Relaxed structures from a DFT study of the Σ11 (554)/(-1-18)[1-10] asymmetric tilt grain boundary in bcc Mo

They can include metastable forms and reference structures, such as a clean host or a free molecule. Learned potentials proposed many of the starting structures, and made any amorphous part.

One form of the boundary (Mo66), relaxed in r2SCAN:
66
Lattice="4.4559 0 0 -2.2279 9.0499 0.0039 0 -1.2399 26.1515" pbc="T T T"
Mo 0 6.446 0.195
Mo 0 1.234 0.587
Mo 2.228 5.065 0.983
Mo 0 8.917 1.361
Mo 0 3.708 1.743
Mo 2.228 7.533 2.123
Mo 2.228 2.331 2.541
Mo 0 6.174 2.881
Mo 0 0.963 3.256
Mo 2.228 4.796 3.756
Mo 0 8.65 4.071
Mo 0 3.394 4.321
Mo 2.228 7.278 4.783
Mo 2.228 2.035 5.491
Mo 0 6.021 5.61
Mo 0 0.587 5.825
Mo 0 3.724 6.809
Mo 2.228 5.934 7.101
Mo 0 8.365 7.197
Mo 0 1.503 8.048
Mo 2.228 3.567 8.271
Mo 0 5.821 8.623
Mo 2.228 8.013 8.844
Mo 2.228 1.143 9.433
Mo 0 3.381 9.863
Mo 2.228 5.568 10.161
Mo 0 7.746 10.48
Mo 0 0.86 10.994
Mo 2.228 3.087 11.346
Mo 0 5.291 11.719
Mo 2.228 7.489 12.046
Mo 2.228 0.608 12.515
Mo 0 2.806 12.907
Mo 2.228 5.016 13.245
Mo 0 7.213 13.637
Mo 0 0.332 14.107
Mo 2.228 2.53 14.433
Mo 0 4.734 14.806
Mo 2.228 6.962 15.158
Mo 2.228 0.075 15.672
Mo 0 2.253 15.991
Mo 2.228 4.441 16.29
Mo 0 6.679 16.719
Mo 0 -0.192 17.308
Mo 2.228 2 17.529
Mo 0 4.254 17.882
Mo 2.228 6.319 18.105
Mo 2.228 -0.544 18.955
Mo 0 1.887 19.051
Mo 2.228 4.097 19.343
Mo 2.228 7.234 20.327
Mo 2.228 1.8 20.542
Mo 0 5.786 20.661
Mo 0 0.543 21.37
Mo 2.228 4.427 21.831
Mo 2.228 -0.828 22.081
Mo 0 3.025 22.396
Mo 2.228 6.858 22.896
Mo 2.228 1.647 23.271
Mo 0 5.491 23.611
Mo 0 0.288 24.029
Mo 2.228 4.114 24.409
Mo 2.228 -1.096 24.791
Mo 0 2.757 25.169
Mo 2.228 6.588 25.565
Mo 2.228 1.375 25.957

One form of the boundary (Mo67), relaxed in r2SCAN:
67
Lattice="4.4559 0 0 -2.2279 9.0499 -0.0021 2.2279 -1.8989 26.5479" pbc="T T T"
Mo 0 6.447 0.19
Mo 0 1.246 0.608
Mo 2.228 5.055 0.949
Mo 0 8.92 1.356
Mo 0 3.688 1.759
Mo 2.228 7.564 2.072
Mo 2.228 2.312 2.582
Mo 0 6.158 2.879
Mo 0 0.981 3.351
Mo 2.228 4.762 3.546
Mo 0 8.684 4.057
Mo 2.228 7.195 4.63
Mo 0 3.296 4.676
Mo 2.228 1.969 5.43
Mo 2.228 4.611 5.973
Mo 0 6.929 6.056
Mo 4.456 0.31 6.186
Mo 0 4.622 7.255
Mo 2.228 6.849 7.557
Mo 2.228 0.013 7.728
Mo 4.456 2.169 8.115
Mo 2.228 4.385 8.739
Mo 0 6.617 9.095
Mo 4.456 -0.23 9.335
Mo 2.228 1.923 9.704
Mo 0 4.095 10.217
Mo 2.228 6.322 10.608
Mo 2.228 -0.524 10.913
Mo 4.456 1.648 11.304
Mo 2.228 3.84 11.745
Mo 0 6.045 12.142
Mo 4.456 -0.809 12.497
Mo 2.228 1.381 12.842
Mo 4.456 3.572 13.274
Mo 2.228 5.764 13.706
Mo 0 7.954 14.051
Mo 4.456 1.1 14.406
Mo 2.228 3.305 14.802
Mo 0 5.496 15.244
Mo 2.228 7.669 15.635
Mo 2.228 0.823 15.939
Mo 4.456 3.049 16.33
Mo 2.228 5.221 16.843
Mo 0 7.375 17.213
Mo 4.456 0.528 17.452
Mo 2.228 2.76 17.809
Mo 0 4.976 18.432
Mo 2.228 7.132 18.819
Mo 2.228 0.295 18.991
Mo 4.456 2.523 19.292
Mo 0 6.835 20.362
Mo 4.456 0.216 20.492
Mo 2.228 2.533 20.574
Mo 2.228 5.175 21.117
Mo 2.228 -0.051 21.917
Mo 4.456 3.848 21.871
Mo 4.456 -1.539 22.491
Mo 2.228 2.383 23.001
Mo 4.456 6.163 23.196
Mo 4.456 0.986 23.669
Mo 2.228 4.832 23.965
Mo 2.228 -0.42 24.476
Mo 4.456 3.457 24.788
Mo 4.456 -1.775 25.191
Mo 2.228 2.089 25.599
Mo 4.456 5.898 25.94
Mo 4.456 0.698 26.357

One form of the boundary (Mo134), relaxed in r2SCAN:
134
Lattice="8.9117 0 -0.0026 2.2279 9.0499 0.0084 0.0025 -0.9438 26.4537" pbc="T T T"
Mo 8.906 6.447 0.197
Mo 4.461 6.451 0.19
Mo 4.457 1.234 0.591
Mo 8.91 1.231 0.592
Mo 2.235 5.068 0.94
Mo 6.678 5.063 0.996
Mo 4.46 8.913 1.356
Mo 8.909 8.915 1.361
Mo 4.472 3.699 1.743
Mo 8.895 3.698 1.754
Mo 2.225 7.549 2.119
Mo 6.688 7.544 2.138
Mo 2.225 2.305 2.531
Mo 6.686 2.322 2.549
Mo 4.478 6.181 2.883
Mo 8.889 6.179 2.887
Mo 4.462 0.967 3.287
Mo 8.906 0.953 3.293
Mo 2.227 4.807 3.547
Mo 6.685 4.799 3.799
Mo 4.456 8.626 4.089
Mo 8.914 8.651 4.097
Mo 4.485 3.387 4.356
Mo 8.882 3.373 4.386
Mo 2.229 7.273 4.782
Mo 6.684 7.32 4.837
Mo 2.212 1.938 5.381
Mo 6.706 2.015 5.462
Mo 4.478 6.043 5.636
Mo 8.889 6.059 5.631
Mo 8.907 0.461 6.011
Mo 4.465 0.588 5.965
Mo 2.232 4.435 5.981
Mo 4.631 3.794 6.931
Mo 8.748 3.846 6.944
Mo 6.675 6.082 7.22
Mo 4.498 8.527 7.254
Mo 8.866 8.505 7.268
Mo 2.225 6.473 7.378
Mo 4.464 1.621 8.176
Mo 8.896 1.653 8.157
Mo 6.679 3.701 8.444
Mo 2.233 3.721 8.464
Mo 4.464 5.979 8.748
Mo 8.895 5.982 8.756
Mo 6.681 8.159 9.003
Mo 2.228 8.252 9.117
Mo 2.232 1.295 9.578
Mo 6.675 1.276 9.582
Mo 4.466 3.524 10.001
Mo 8.897 3.517 10
Mo 2.225 5.732 10.301
Mo 6.681 5.724 10.306
Mo 4.465 7.904 10.636
Mo 8.898 7.898 10.645
Mo 4.45 1.014 11.142
Mo 8.914 1.026 11.147
Mo 2.227 3.245 11.506
Mo 6.679 3.24 11.512
Mo 4.452 5.447 11.853
Mo 8.909 5.444 11.858
Mo 2.226 7.644 12.22
Mo 6.679 7.638 12.206
Mo 2.23 0.768 12.662
Mo 6.676 0.764 12.666
Mo 4.453 2.966 13.054
Mo 8.91 2.965 13.063
Mo 2.224 5.167 13.392
Mo 6.681 5.167 13.401
Mo 4.458 7.369 13.789
Mo 8.904 7.364 13.793
Mo 4.455 0.495 14.249
Mo 8.908 0.489 14.234
Mo 2.225 2.689 14.596
Mo 6.682 2.686 14.601
Mo 4.455 4.892 14.943
Mo 8.907 4.887 14.948
Mo 2.22 7.107 15.307
Mo 6.684 7.118 15.313
Mo 2.236 0.234 15.809
Mo 6.67 0.229 15.819
Mo 4.453 2.409 16.148
Mo 8.909 2.401 16.154
Mo 2.238 4.616 16.454
Mo 6.668 4.609 16.454
Mo 8.902 6.838 16.877
Mo 4.46 6.856 16.873
Mo 8.907 -0.119 17.337
Mo 4.454 -0.027 17.452
Mo 2.239 2.15 17.698
Mo 6.67 2.154 17.707
Mo 4.456 4.431 18.01
Mo 8.901 4.411 17.99
Mo 2.238 6.48 18.297
Mo 6.671 6.512 18.279
Mo 8.909 1.659 19.077
Mo 2.268 -0.373 19.186
Mo 6.636 -0.395 19.201
Mo 4.459 2.05 19.234
Mo 2.387 4.287 19.51
Mo 6.504 4.339 19.523
Mo 2.227 7.672 20.444
Mo 8.902 3.697 20.474
Mo 6.669 7.544 20.49
Mo 2.245 2.073 20.824
Mo 6.656 2.089 20.819
Mo 4.428 6.117 20.992
Mo 8.922 6.194 21.074
Mo 4.45 0.813 21.618
Mo 8.905 0.86 21.672
Mo 6.649 4.746 22.099
Mo 2.253 4.759 22.068
Mo 2.221 -0.519 22.358
Mo 6.678 -0.493 22.366
Mo 4.45 3.333 22.656
Mo 8.907 3.326 22.907
Mo 2.228 7.18 23.162
Mo 6.672 7.166 23.168
Mo 2.245 1.953 23.568
Mo 6.656 1.951 23.572
Mo 4.448 5.811 23.906
Mo 8.909 5.827 23.924
Mo 4.446 0.589 24.317
Mo 8.91 0.584 24.336
Mo 2.239 4.435 24.701
Mo 6.663 4.433 24.712
Mo 2.225 -0.783 25.093
Mo 6.674 -0.781 25.099
Mo 4.456 3.069 25.459
Mo 8.899 3.064 25.515
Mo 2.224 6.902 25.863
Mo 6.677 6.898 25.863
Mo 2.228 1.685 26.258
Mo 6.673 1.681 26.265

One form of the boundary (Mo132), relaxed in r2SCAN:
132
Lattice="8.9117 0 0.0032 2.2279 9.0499 0.0044 2.2351 -3.3748 26.1523" pbc="T T T"
Mo 6.684 -0.001 0.015
Mo 4.455 3.85 0.396
Mo 8.913 3.859 0.4
Mo 2.226 7.657 0.769
Mo 6.685 7.657 0.763
Mo 2.223 2.468 1.157
Mo 6.688 2.488 1.153
Mo 4.452 6.298 1.567
Mo 8.915 6.302 1.574
Mo 4.448 1.113 1.902
Mo 8.92 1.115 1.897
Mo 2.225 4.927 2.38
Mo 6.688 4.938 2.381
Mo 2.23 -0.328 2.661
Mo 6.682 -0.265 2.697
Mo 4.443 3.571 3.105
Mo 8.924 3.58 3.115
Mo 6.701 7.394 3.454
Mo 11.119 7.386 3.459
Mo 6.687 2.24 3.838
Mo 2.224 2.208 3.9
Mo 4.455 5.911 4.372
Mo 8.912 5.984 4.449
Mo 4.337 0.797 4.487
Mo 9.03 0.774 4.477
Mo 2.223 4.536 5.148
Mo 6.689 4.578 5.135
Mo 2.229 -0.452 5.464
Mo 6.683 0.338 5.618
Mo 8.858 3.011 5.895
Mo 4.511 3.083 5.897
Mo 6.541 7.086 5.927
Mo 11.278 7.066 5.928
Mo 8.913 7.311 6.969
Mo 4.485 0.466 7.2
Mo 8.894 0.458 7.2
Mo 2.25 2.646 7.337
Mo 6.672 2.704 7.402
Mo 4.465 5.097 7.534
Mo 8.932 4.84 7.749
Mo 6.667 7.053 8.429
Mo 11.173 7.064 8.431
Mo 2.238 0.209 8.557
Mo 6.687 0.259 8.731
Mo 4.455 2.46 8.931
Mo 8.926 2.434 8.962
Mo 2.244 4.594 9.284
Mo 6.683 4.603 9.317
Mo 4.46 6.801 9.818
Mo 8.924 6.779 9.875
Mo 4.455 -0.01 10.22
Mo 8.926 -0.008 10.227
Mo 2.237 2.154 10.504
Mo 6.69 2.182 10.552
Mo 4.455 4.342 10.89
Mo 8.929 4.333 10.923
Mo 6.689 6.525 11.371
Mo 11.152 6.525 11.379
Mo 2.234 -0.294 11.711
Mo 6.693 -0.302 11.738
Mo 4.46 1.893 12.095
Mo 8.925 1.891 12.115
Mo 6.69 4.071 12.464
Mo 11.15 4.074 12.468
Mo 4.461 6.265 12.875
Mo 8.923 6.259 12.89
Mo 4.461 -0.573 13.262
Mo 8.923 -0.579 13.278
Mo 2.234 1.611 13.685
Mo 6.694 1.614 13.689
Mo 4.46 3.794 14.038
Mo 8.924 3.792 14.058
Mo 6.691 5.988 14.415
Mo 11.15 5.98 14.442
Mo 2.232 -0.839 14.774
Mo 6.695 -0.84 14.782
Mo 4.456 1.353 15.23
Mo 8.93 1.343 15.263
Mo 6.694 3.504 15.601
Mo 11.147 3.532 15.649
Mo 4.458 5.694 15.926
Mo 8.929 5.696 15.933
Mo 4.46 -1.094 16.278
Mo 8.924 -1.115 16.335
Mo 6.701 1.082 16.836
Mo 11.14 1.092 16.869
Mo 8.929 3.225 17.222
Mo 4.459 3.251 17.191
Mo 6.697 5.427 17.422
Mo 11.146 5.477 17.596
Mo 2.211 -1.378 17.722
Mo 6.717 -1.368 17.724
Mo 4.452 0.846 18.403
Mo 8.919 0.589 18.619
Mo 6.712 2.981 18.751
Mo 11.134 3.04 18.816
Mo 4.49 5.227 18.953
Mo 8.899 5.22 18.953
Mo 4.471 -1.625 19.184
Mo 2.106 -1.381 20.225
Mo 6.843 -1.401 20.226
Mo 8.873 2.602 20.256
Mo 4.526 2.675 20.258
Mo 6.701 5.348 20.535
Mo 11.156 6.138 20.689
Mo 6.695 1.108 21.018
Mo 11.161 1.15 21.005
Mo 4.472 -0.298 21.704
Mo 4.354 4.912 21.676
Mo 9.047 4.889 21.666
Mo 8.929 -0.226 21.781
Mo 6.697 3.446 22.315
Mo 11.16 3.478 22.253
Mo 2.265 -1.7 22.694
Mo 6.683 -1.708 22.699
Mo 4.46 2.106 23.038
Mo 8.941 2.115 23.048
Mo 6.702 5.95 23.456
Mo 11.155 6.013 23.492
Mo 6.696 0.748 23.772
Mo 11.16 0.759 23.773
Mo 4.465 4.571 24.256
Mo 8.936 4.573 24.251
Mo 4.469 -0.616 24.579
Mo 8.932 -0.612 24.586
Mo 6.696 3.198 24.999
Mo 11.161 3.218 24.995
Mo 6.699 -1.972 25.39
Mo 11.158 -1.971 25.384
Mo 4.471 1.826 25.753
Mo 8.929 1.836 25.757
Mo 4.472 -3.364 26.134

One form of the boundary (Mo67), relaxed in r2SCAN:
67
Lattice="4.4559 0 0 -2.2279 9.0499 -0.001 0 2.7868 26.4408" pbc="T T T"
Mo 2.228 6.439 0.212
Mo 2.228 1.238 0.556
Mo 0 5.076 0.982
Mo 2.228 8.897 1.361
Mo 2.228 3.721 1.744
Mo 0 7.513 2.156
Mo 0 2.354 2.491
Mo 2.228 6.17 2.953
Mo 2.228 0.98 3.159
Mo 0 4.793 3.744
Mo 2.228 8.558 4.036
Mo 2.228 3.444 4.474
Mo 0 7.138 5.066
Mo 0 2.192 5.229
Mo 2.228 0.6 5.58
Mo 2.228 5.679 5.737
Mo 2.228 9.122 6.83
Mo 0 4.722 6.961
Mo 2.228 2.576 7.122
Mo 2.228 6.871 7.924
Mo 0 9.004 8.282
Mo 0 2.224 8.544
Mo 2.228 4.434 8.871
Mo 0 6.565 9.339
Mo 2.228 8.781 9.82
Mo 2.228 1.947 10.115
Mo 0 4.131 10.434
Mo 2.228 6.299 10.924
Mo 0 8.523 11.326
Mo 0 1.673 11.657
Mo 2.228 3.866 12.027
Mo 0 6.055 12.419
Mo 2.228 8.24 12.887
Mo 0 10.442 13.22
Mo 0 3.593 13.554
Mo 2.228 5.778 14.022
Mo 0 7.968 14.414
Mo 2.228 10.161 14.784
Mo 2.228 3.311 15.115
Mo 0 5.535 15.517
Mo 2.228 7.703 16.007
Mo 0 9.887 16.326
Mo 0 3.052 16.621
Mo 2.228 5.268 17.102
Mo 0 7.399 17.57
Mo 2.228 9.61 17.898
Mo 2.228 2.83 18.159
Mo 0 4.963 18.517
Mo 0 9.258 19.319
Mo 2.228 7.111 19.48
Mo 0 2.712 19.611
Mo 0 6.155 20.704
Mo 0 11.233 20.861
Mo 2.228 9.642 21.212
Mo 2.228 4.696 21.376
Mo 0 8.389 21.967
Mo 0 3.276 22.405
Mo 2.228 7.041 22.697
Mo 0 10.854 23.282
Mo 0 5.664 23.488
Mo 2.228 9.48 23.95
Mo 2.228 4.321 24.285
Mo 0 8.113 24.697
Mo 0 2.937 25.081
Mo 2.228 6.758 25.459
Mo 0 10.596 25.885
Mo 0 5.394 26.23
